Relaxed structures: amorphous Sn80Zr14Ge6 oxide

A learned potential made each cell by melting and quenching, and DFT then relaxed it at 0 K.

A cell of the glass, with its volume free (Ge2O68Sn27Zr5), relaxed in r2SCAN+rVV10:
102
Lattice="10.7817 0 0 0 10.7817 0 0 0 10.7817" pbc="T T T"
O 9.955 9.036 0.021
O 7.966 0.252 0.198
O 1.866 8.24 0.16
O 2.89 10.737 0.157
O 3.11 6.023 0.321
O 7.467 8.02 0.32
O 5.489 0.078 0.446
O 10.563 0.837 0.454
O 1.57 3.618 0.575
O 9.597 3.193 0.749
O 4.764 8.48 0.737
O 10.134 6.173 0.765
Sn 3.716 4.202 0.938
Zr 1.051 10.035 0.916
Sn 7.856 4.165 0.969
Zr 6.723 9.426 1.43
O 5.761 4.678 1.58
Sn 8.96 1.228 1.682
Sn 3.191 7.558 1.651
O 4.425 2.389 1.804
O 7.331 2.421 1.899
Zr 3.793 0.417 2.018
O 1.882 1.227 2.043
Ge 0.003 6.405 2.352
O 2.7 9.4 2.376
Sn 1.108 3.071 2.486
O 8.354 10.204 2.545
O 1.51 7.149 2.718
O 2.794 4.256 2.774
O 7.933 5.058 2.835
O 0.264 9.746 2.91
O 10.158 2.049 3.042
O 4.2 6.545 3.048
O 5.527 10.421 3.015
O 10.651 4.758 3.075
O 6.52 8.054 3.126
Sn 5.788 2.956 3.154
Sn 6.204 6.095 3.246
O 9.537 7.147 3.433
Sn 9.403 9.207 3.985
O 3.232 0.272 4.106
O 5.288 4.601 4.236
Zr 1.882 9.435 4.399
O 1.463 2.719 4.49
Sn 9.194 5.33 4.54
O 7.078 2.524 4.558
Sn 3.326 5.247 4.553
Sn 5.717 9.254 4.677
O 4.38 2.394 4.798
O 3.774 8.562 4.768
O 9.092 0.282 5.012
Sn 10.416 1.759 4.992
O 1.489 5.78 5
Ge 2.764 1.63 5.116
O 7.381 6.12 5.12
O 1.121 0.386 5.331
O 0.071 8.606 5.317
O 7.85 8.884 5.326
O 9.531 3.567 5.506
O 6.09 0.067 5.914
Sn 5.945 2.074 6.086
O 4.193 6.146 6.113
O 10.019 6.017 6.321
O 2.642 3.915 6.411
O 5.691 8.292 6.569
O 2.369 9.534 6.63
Sn 8.015 10.464 6.649
Sn 3.618 7.919 6.766
O 2.986 1.417 6.876
Sn 1.088 5.151 6.875
O 10.664 1.792 6.967
Sn 6.904 6.676 6.993
O 7.657 1.705 7.172
Sn 10.356 7.868 7.162
O 1.624 7.136 7.342
Sn 1.328 0.349 7.502
Sn 9.092 3.115 7.521
O 7.619 4.522 7.499
O 9.864 9.848 7.487
O 5.223 3.047 7.645
O 8.416 7.532 8.044
Zr 3.204 3.205 8.212
O 10.57 4.169 8.399
O 5.644 6.179 8.431
O 4.917 0.239 8.684
O 2.198 5.014 8.707
O 7.645 10.322 8.651
O 3.562 8.095 8.82
O 1.741 2.058 8.994
Sn 6.225 4.406 8.989
O 10.709 7.058 9.057
O 9.438 1.823 9.16
O 0.839 10.299 9.229
Sn 1.965 6.859 9.49
Sn 9.569 10.55 9.536
Sn 6.529 0.953 9.663
O 4.389 3.779 9.89
Sn 4.187 9.641 9.939
Sn 0.208 2.837 10.039
O 6.982 2.862 10.013
O 7.8 5.388 10.207
Sn 9.014 7.205 10.2

A cell of the glass, with its volume free (Ge2O68Sn27Zr5), relaxed in r2SCAN+rVV10:
102
Lattice="10.7579 0 0 0 10.7579 0 0 0 10.7579" pbc="T T T"
Zr 1.967 5.189 0.067
O 2.014 1.208 0.4
O 10.603 5.563 0.419
O 8.467 10.348 0.537
Sn 3.646 10.657 0.626
Sn 4.91 3.502 0.743
O 6.188 5.073 0.73
O 6.299 2.035 0.779
Sn 6.92 9.049 0.787
O 0.721 3.449 0.923
O 5.331 7.669 1.031
O 10.359 8.381 1.058
O 5.561 10.386 1.221
O 3.085 3.903 1.252
Sn 8.913 1.385 1.484
Sn 1.658 8.22 1.45
O 8.626 3.467 1.638
O 2.788 6.535 1.587
Ge 10.144 4.463 1.766
O 3.892 1.47 2.021
Zr 1.84 2.258 2.341
O 9.014 5.921 2.316
O 2.896 9.633 2.281
O 10.58 1.393 2.55
Sn 7.253 4.853 2.46
O 7.558 8.378 2.558
Sn 4.437 6.823 2.707
Sn 5.759 1.26 2.805
O 5.541 3.564 2.759
O 7.652 0.853 2.911
Sn 9.617 7.82 2.988
O 0.844 7.658 3.256
O 0.041 4.066 3.384
O 6.138 6.161 3.453
O 9.346 9.767 3.555
O 1.716 0.592 3.754
O 5.381 10.31 3.882
O 2.819 2.958 4.051
O 3.842 8.081 4.106
O 3.526 5.591 4.179
O 7.792 4.454 4.349
Sn 7.184 9.222 4.343
Sn 3.343 10.086 4.283
Sn 10.49 0.329 4.417
Sn 4.608 3.896 4.679
O 5.859 2.147 4.763
O 8.695 7.532 4.808
O 9.125 1.816 4.918
Sn 9.574 3.826 5.022
Sn 2.611 7.047 5.391
O 6.187 7.885 5.512
O 2.14 9.069 5.56
O 3.46 0.832 5.739
Sn 7.254 6.119 5.668
Sn 2.125 2.316 5.915
O 0.853 6.291 5.986
O 7.537 10.305 5.97
O 0.681 0.906 6.126
Sn 7.325 1.541 6.053
O 0.568 3.596 6.07
O 5.665 4.935 6.086
O 10.217 9.403 6.091
O 9.283 5.482 6.202
O 3.561 3.644 6.455
O 8.145 3.33 6.743
O 4.977 9.833 6.723
Zr 9.852 7.548 6.819
O 3.442 6.597 7.204
Sn 1.087 9.924 7.151
O 7.828 7.408 7.345
O 5.827 1.671 7.516
Sn 0.56 4.959 7.546
Sn 6.433 8.859 7.498
Sn 4.057 0.53 7.657
O 8.738 1.106 7.799
O 1.089 8.003 7.829
O 2.359 1.823 8.034
Zr 4.388 4.81 7.991
O 2.802 9.825 8.177
Ge 8.828 2.812 8.296
O 6.167 5.49 8.497
O 10.024 6.114 8.515
O 10.505 3.286 8.611
O 0.335 0.033 8.842
O 2.03 4.575 8.837
O 9.52 8.673 8.82
Zr 2.865 7.867 8.882
O 5.214 8.164 9.002
O 7.05 10.282 9.128
Sn 9.114 10.548 9.328
Sn 6.219 1.619 9.506
O 4.772 3.267 9.523
Sn 0.963 1.804 9.56
O 7.68 2.987 9.564
O 4.502 0.573 9.657
O 3.838 5.992 9.835
Sn 5.881 6.574 10.105
O 1.362 7.122 10.225
Sn 9.912 7.236 10.175
O 9.82 1.498 10.42
O 7.77 7.439 10.568
O 2.734 9.056 10.646

A cell of the glass, with its volume free (Ge2O66Sn27Zr4), relaxed in r2SCAN+rVV10:
99
Lattice="10.8964 0 0 0 10.8964 0 0 0 10.8964" pbc="T T T"
O 2.009 3.721 0.142
O 8.903 10.563 0.32
Sn 7.02 9.844 0.44
O 3.976 0.919 0.87
O 10.458 1.789 0.903
O 1.365 10.554 0.927
O 7.617 2.84 1.239
O 8.687 6.567 1.164
Ge 1.596 8.751 1.244
O 10.265 4.634 1.28
O 10.818 8.253 1.286
Sn 6.702 6.841 1.432
O 6.793 0.386 1.79
Sn 1.275 4.422 1.847
Sn 8.784 1.281 1.92
Sn 5.67 2.033 1.927
O 7.531 8.654 2.011
O 1.994 6.267 2.076
Sn 2.524 0.717 2.209
O 2.792 8.891 2.524
O 2.15 2.754 2.585
O 7.144 5.23 2.592
O 5.059 6.733 2.611
O 4.833 3.599 2.845
Sn 9.566 8.772 2.764
Sn 9.188 5.199 2.917
O 9.468 10.699 3.06
O 4.183 1.096 3.399
Sn 3.222 7.093 3.374
O 9.456 2.29 3.622
O 0.17 4.736 3.733
O 1.47 0.316 3.773
O 9.223 7.019 3.751
O 6.695 1.901 3.855
Sn 5.658 5.126 3.943
Sn 3.323 3.08 4.224
O 0.178 8.762 4.167
O 3.582 5.172 4.27
O 6.202 9.748 4.485
Sn 0.086 1.333 4.646
O 8.35 4.536 4.627
Sn 5.476 0.624 4.988
O 1.574 2.849 5.202
O 6.389 6.562 5.152
O 3.902 7.725 5.16
Zr 8.062 2.627 5.252
Sn 10.425 7.504 5.478
O 4.282 2.151 5.737
O 6.145 4.068 5.714
O 9.89 0.218 5.844
Sn 0.495 4.454 5.801
O 1.368 6.358 5.792
Zr 5.988 8.459 5.902
O 10.116 2.767 6.081
O 8.308 7.834 6.124
O 7.092 1.05 6.266
Zr 7.776 5.589 6.387
O 9.859 5.752 6.354
O 4.525 10.211 6.374
O 1.72 0.155 6.68
Sn 3.193 6.654 6.744
O 3.325 4.641 6.775
O 8.136 3.708 7.139
O 10.654 8.522 7.242
Sn 4.801 3.406 7.276
Ge 3.078 10.199 7.383
O 5.023 7.187 7.548
Sn 10.846 10.64 7.489
O 2.491 8.505 7.567
O 6.771 9.314 7.671
O 0.533 4.079 7.903
Sn 8.639 8.4 8.042
Sn 7.096 0.422 8.189
O 5.49 1.719 8.184
Sn 9.674 3.026 8.239
O 7.665 6.597 8.326
O 8.951 10.379 8.41
O 5.929 4.514 8.568
O 2.679 6.259 8.69
O 10.8 1.445 8.797
O 3.351 2.935 8.795
O 3.315 10.744 9.023
Zr 1.153 7.807 9.117
O 8.059 2.007 9.168
Sn 2.035 4.424 9.217
Sn 5.874 6.503 9.191
O 0.576 9.871 9.294
O 9.816 7.669 9.529
O 8.928 4.355 9.69
Sn 4.298 1.357 9.802
O 6.107 10.89 9.934
O 0.697 5.915 9.974
Sn 7.084 3.544 10.198
Sn 10.702 0.31 10.545
Sn 9.752 5.938 10.581
O 6.23 8.023 10.65
O 2.279 8.178 10.667
O 5.388 2.733 10.868
O 6.341 5.449 10.852

A cell of the glass, with its volume free (Ge2O68Sn27Zr5), relaxed in r2SCAN+rVV10:
102
Lattice="10.8004 0 0 0 10.8004 0 0 0 10.8004" pbc="T T T"
O 9.026 5.77 0.187
O 3.559 2.597 0.432
Sn 10.748 4.772 0.405
Sn 5.481 2.598 0.468
O 1.203 6.471 0.483
Sn 5.504 7.229 0.546
O 1.148 3.15 0.568
O 8.098 0.285 0.696
O 3.602 6.963 0.913
O 2.328 10.208 0.851
O 5.671 0.698 0.952
O 5.468 9.102 1.184
O 9.294 3.269 1.27
Sn 9.733 1.252 1.517
Sn 7.79 4.682 1.489
O 6.585 6.347 1.968
O 6.04 3.697 2.177
O 10.548 9.946 2.17
O 0.523 4.91 2.34
Sn 6.797 10.397 2.335
O 0.636 1.472 2.447
Sn 2.015 2.926 2.425
O 3.245 4.479 2.404
Sn 2.21 6.331 2.418
O 8.189 8.918 2.402
Sn 1.659 10.4 2.693
O 3.053 1.214 2.924
O 2.461 8.446 2.92
O 8.727 5.582 3.097
O 8.563 0.725 3.159
O 4.079 6.428 3.494
O 6.125 1.028 3.629
Sn 7.605 7.328 3.557
O 6.045 8.876 3.62
Sn 5.002 4.618 3.756
Sn 9.535 9.788 3.929
Sn 4.207 8.373 3.989
O 1.227 6.348 4.209
O 9.271 3.047 4.27
O 1.212 3.381 4.283
Zr 10.307 4.735 4.26
Sn 4.341 1.171 4.515
O 3.9 3.121 4.647
O 3.44 10.157 4.608
O 0.672 10.358 4.559
O 6.354 6.26 4.736
O 9.072 8.036 4.739
Zr 7.747 1.991 4.932
O 6.537 3.745 4.874
O 8.466 10.786 5.539
O 3.585 7.827 5.783
O 9.082 5.207 5.941
Zr 2.109 3.284 6.026
Sn 2.011 6.605 6.025
O 3.345 5.028 6.134
Sn 1.866 10.168 6.136
O 5.531 1.159 6.187
O 2.706 1.288 6.178
O 6.124 8.861 6.192
Sn 7.082 5.214 6.297
O 0.775 5.023 6.353
O 0.988 8.282 6.48
O 8.041 2.446 6.883
O 0.314 2.729 7.133
Sn 7.527 9.924 7.06
O 5.625 6.508 7.428
O 3.415 9.977 7.395
O 5.895 3.977 7.49
Sn 4.688 8.345 7.453
O 0.266 10.489 7.497
Sn 10.135 4.618 7.743
O 8.637 8.345 7.654
Zr 4.358 1.105 7.764
Sn 4.291 5.09 7.938
O 3.341 3.093 7.999
O 2.873 6.82 7.998
Sn 10.669 8.535 8.134
O 8.117 5.144 8.247
O 5.854 10.319 8.266
Sn 10.385 1.374 8.453
O 10.304 6.573 8.526
O 8.583 0.197 8.561
Sn 7.362 3.122 8.66
O 9.37 3.018 9.121
O 1.61 1.319 9.199
O 5.768 1.95 9.246
O 0.772 4.489 9.281
Zr 8.319 7.038 9.405
O 1.635 8.935 9.354
O 4.494 8.246 9.57
O 3.815 0.23 9.673
Sn 2.372 3.278 9.785
O 3.531 5.076 9.796
O 6.553 6.349 10.005
Sn 2.586 7.119 9.971
O 9.786 8.637 10.008
Ge 2.118 10.578 10.013
O 7.322 9.002 10.056
Sn 5.498 10.097 10.232
Ge 8.81 10.119 10.177
O 10.315 0.488 10.399
O 6.975 3.741 10.607

A cell of the glass, with its volume free (Ge2O68Sn27Zr5), relaxed in r2SCAN+rVV10:
102
Lattice="10.8991 0 0 0 10.8991 0 0 0 10.8991" pbc="T T T"
O 4.197 6.016 0.076
Sn 2.573 7.176 0.143
O 9.035 4.152 0.366
Sn 1.96 3.771 0.528
Zr 1.16 9.999 0.549
O 1.462 5.605 0.741
O 7.233 9.96 0.681
O 9.495 6.875 0.822
O 5.279 1.705 1.048
Sn 9.893 2.301 1.072
O 6.994 5.456 1.139
O 4.989 8.3 1.487
O 10.848 0.483 1.608
O 7.895 2.049 1.613
Sn 8.73 8.631 1.59
O 2.787 10.754 1.723
Zr 6.285 3.575 1.886
Sn 6.862 0.419 2.086
Sn 9.152 5.387 2.079
O 2.515 2.903 2.17
Zr 5.846 6.759 2.248
O 2.243 8.117 2.156
O 10.647 3.949 2.446
Sn 3.774 1.438 2.489
O 10.587 8.917 2.497
O 4.826 4.968 2.654
O 7.7 7.374 2.74
Sn 3.806 9.277 2.689
O 5.193 10.7 2.949
O 8.336 10.158 2.995
O 7.864 4.169 3.227
O 5.189 2.603 3.423
Sn 10.362 10.745 3.519
O 9.979 1.771 3.619
O 1.935 5.94 3.742
O 10.288 6.272 3.655
Sn 0.87 7.755 3.677
O 7.108 1.184 4.016
O 4.935 7.042 4.117
O 1.252 10.218 4.189
Sn 0.45 4.622 4.358
Sn 3.741 5.357 4.383
O 3.43 1.077 4.46
Sn 8.485 2.67 4.536
O 3.577 9.217 4.663
O 2.175 3.758 5.137
O 9.467 9.712 5.191
Sn 7.563 10.536 5.247
Sn 4.997 2.078 5.407
O 9.819 3.872 5.482
O 4.779 4.142 5.579
O 0.86 8.082 5.678
Sn 2.47 10.75 5.766
O 7.091 3.237 5.908
Sn 4.751 8.111 5.938
O 6.628 8.962 5.956
O 8.681 1.149 6.055
O 3.34 6.641 6.073
O 6.064 0.693 6.408
O 0.554 5.441 6.447
O 6.461 6.539 6.4
O 3.337 1.774 6.786
O 0.82 0.098 6.93
Ge 2.413 3.275 6.888
Sn 10.458 9.364 6.915
Sn 6.133 4.705 7.033
O 3.518 9.633 7.095
Sn 1.708 6.865 7.215
Sn 7.511 1.902 7.526
Sn 10.065 4.336 7.522
O 0.884 2.972 7.712
O 3.339 4.497 7.705
O 9.093 8.041 7.733
Sn 7.098 7.789 7.914
O 5.713 2.891 7.953
O 7.998 4.746 8.03
O 5.013 7.89 8.02
O 9.32 2.595 8.169
O 0.646 8.222 8.234
O 9.492 10.683 8.227
Zr 0.027 1.279 8.799
O 5.614 5.408 8.87
O 6.688 9.532 8.897
O 10.47 5.564 9.02
O 2.595 6.451 9.026
Sn 4.443 9.611 8.957
O 7.01 1.198 9.337
Ge 3.912 5.197 9.34
O 4.119 0.563 9.474
O 7.852 6.961 9.662
Zr 10.092 7.381 9.654
O 1.201 0.067 9.825
Sn 5.203 2.117 9.821
Sn 8.197 10.54 9.849
Sn 7.544 5.012 10.046
O 3.544 3.526 10.131
O 9.479 1.139 10.354
O 3.216 9 10.422
O 0.537 2.683 10.634
O 6.293 3.562 10.677
O 9.522 9.252 10.69
O 0.801 8.086 10.819

A cell of the glass, with its volume free (Ge2O66Sn27Zr4), relaxed in r2SCAN+rVV10:
99
Lattice="10.9323 0 0 0 10.9323 0 0 0 10.9323" pbc="T T T"
Sn 10.107 4.495 0.083
O 9.205 2.678 0.155
Sn 7.258 6.287 0.159
Ge 9.466 0.917 0.467
O 3.733 4.418 0.495
O 9.29 6.245 0.62
Sn 3.603 6.418 0.756
O 7.79 0.588 0.852
O 5.711 2.381 0.9
O 2.809 8.241 0.942
O 2.888 2.036 1.067
O 6.835 4.611 1.099
Sn 7.136 9.719 1.342
O 1.414 10.395 1.428
O 7.505 7.707 1.53
O 0.282 7.986 1.717
Zr 2.049 3.856 1.819
O 1.93 5.848 1.78
O 10.383 1.072 1.938
O 10.707 4.235 1.996
O 5.451 9.51 2.214
Sn 9.447 7.514 2.304
O 8.97 9.508 2.364
Zr 2.236 0.742 2.562
Sn 5.907 3.539 2.67
O 4.095 6.975 2.748
Sn 1.806 7.52 2.912
O 7.863 2.924 2.962
O 1.371 2.533 3.137
O 3.987 4.113 3.054
Sn 9.779 0.076 3.535
O 3.886 0.231 3.461
O 8.988 5.959 3.507
Sn 9.556 3.949 3.573
Sn 4.679 8.809 3.89
O 6.224 5.194 3.979
O 2.629 8.955 4.037
O 7.824 0.289 4.064
O 0.921 0.29 4.282
O 5.698 2.297 4.411
Sn 4.277 5.663 4.407
O 0.303 7.664 4.4
O 9.82 1.979 4.544
O 2.301 5.944 4.51
O 0.21 4.277 4.844
Sn 7.622 2.128 4.968
O 7.664 8.032 4.964
Sn 0.857 2.297 5.103
O 2.948 2.381 5.109
Sn 7.716 6.053 5.1
Sn 4.421 0.859 5.245
O 9.797 9.88 5.191
O 5.63 10.095 5.189
O 8.358 4.01 5.289
O 4.933 7.34 5.25
Zr 1.025 9.519 5.587
Sn 0.687 6.069 5.704
Sn 7.701 9.9 5.689
O 2.93 10.478 6.326
O 4.467 4.569 6.426
O 9.715 6.205 6.404
O 7.151 0.927 6.535
O 1.492 7.746 6.676
Sn 3.049 3.214 6.946
O 1.144 2.557 7.036
O 7.216 5.598 6.991
O 4.368 1.619 7.163
O 0.389 10.246 7.3
O 1.842 5.256 7.448
O 8.235 9.918 7.753
O 5.426 9.866 7.898
Sn 5.552 5.284 7.984
O 4.428 6.915 8.131
Sn 3.561 10.911 8.217
Zr 8.948 6.042 8.25
Sn 2.392 7.406 8.36
Sn 6.772 0.275 8.579
Sn 10.099 9.548 8.631
O 9.36 7.759 8.919
O 2.921 3.419 8.967
O 10.693 5.069 9.086
O 6.926 6.77 9.106
O 7.767 1.789 9.191
Ge 1.547 4.638 9.21
Sn 5.485 8.316 9.267
O 3.472 8.941 9.267
O 5.618 3.844 9.367
O 0.882 8.506 9.376
O 2.214 0.316 9.619
O 4.897 0.952 9.582
O 8.244 4.708 9.827
O 2.366 6.123 9.878
O 6.708 9.607 10.232
O 10.144 10.726 10.244
Sn 4.124 2.615 10.501
Sn 7.203 3.066 10.579
Sn 1.899 9.578 10.701
O 1.087 3.834 10.781
O 5.303 7.061 10.91
